Relaxed surfaces of ZrSi (Cmcm)

Miller indices refer to the conventional cell with roughly a = 3.8 Å, b = 9.9 Å, c = 3.7 Å. A slab's termination, or an adsorbate's site, needn't be the most stable one. Unless it was free, the lattice is the bulk crystal's, which may come from another functional.

A (010) slab with Cl added as an adsorbate (ClSi16Zr16), relaxed in RPBE with the first 16 atoms held:
33
Lattice="-7.5952 0 0 -3.7976 -7.5782 0 0 0 22.9062" pbc="T T F"
Zr -7.595 -4.736 6.456
Zr -3.798 -4.736 6.456
Zr -7.595 -0.947 6.456
Zr -3.798 -0.947 6.456
Si -9.494 -6.631 6.646
Si -5.696 -6.631 6.646
Si -5.696 -2.842 6.646
Si -1.899 -2.842 6.646
Si -9.494 -4.736 8.514
Si -5.696 -4.736 8.514
Si -5.696 -0.947 8.514
Si -1.899 -0.947 8.514
Zr -7.595 -6.631 9.095
Zr -3.798 -6.631 9.095
Zr -7.595 -2.842 9.095
Zr -3.798 -2.842 9.095
Zr -9.494 -4.756 11.302
Zr -5.696 -4.736 11.299
Zr -5.696 -0.928 11.303
Zr -1.899 -0.947 11.3
Si -7.585 -6.631 11.905
Si -3.807 -6.631 11.905
Si -7.595 -2.842 11.871
Si -3.798 -2.842 11.871
Si -7.597 -4.751 13.6
Si -3.796 -4.751 13.6
Si -7.594 -0.932 13.603
Si -3.799 -0.932 13.603
Zr -5.696 -2.837 13.941
Zr -1.899 -2.846 13.941
Zr -9.494 -6.631 14.031
Zr -5.696 -6.631 14.278
Cl -5.696 -6.622 16.698

A (010) slab with Cl added as an adsorbate (ClSi16Zr16), relaxed in RPBE with the first 16 atoms held:
33
Lattice="-7.5952 0 0 -3.7976 -7.5782 0 0 0 22.9062" pbc="T T F"
Zr -7.595 -4.736 6.456
Zr -3.798 -4.736 6.456
Zr -7.595 -0.947 6.456
Zr -3.798 -0.947 6.456
Si -9.494 -6.631 6.646
Si -5.696 -6.631 6.646
Si -5.696 -2.842 6.646
Si -1.899 -2.842 6.646
Si -9.494 -4.736 8.514
Si -5.696 -4.736 8.514
Si -5.696 -0.947 8.514
Si -1.899 -0.947 8.514
Zr -7.595 -6.631 9.095
Zr -3.798 -6.631 9.095
Zr -7.595 -2.842 9.095
Zr -3.798 -2.842 9.095
Zr -9.494 -4.736 11.297
Zr -5.696 -4.736 11.267
Zr -5.696 -0.955 11.31
Zr -1.899 -0.94 11.31
Si -7.6 -6.646 11.888
Si -3.793 -6.646 11.888
Si -7.6 -2.826 11.888
Si -3.793 -2.826 11.888
Si -7.541 -4.736 13.485
Si -3.852 -4.736 13.485
Si -7.595 -0.947 13.729
Si -3.798 -0.947 13.729
Zr -5.696 -6.644 13.974
Zr -5.696 -2.829 13.974
Zr -9.494 -6.565 14.123
Zr -1.899 -2.907 14.123
Cl -9.494 -4.736 16.14
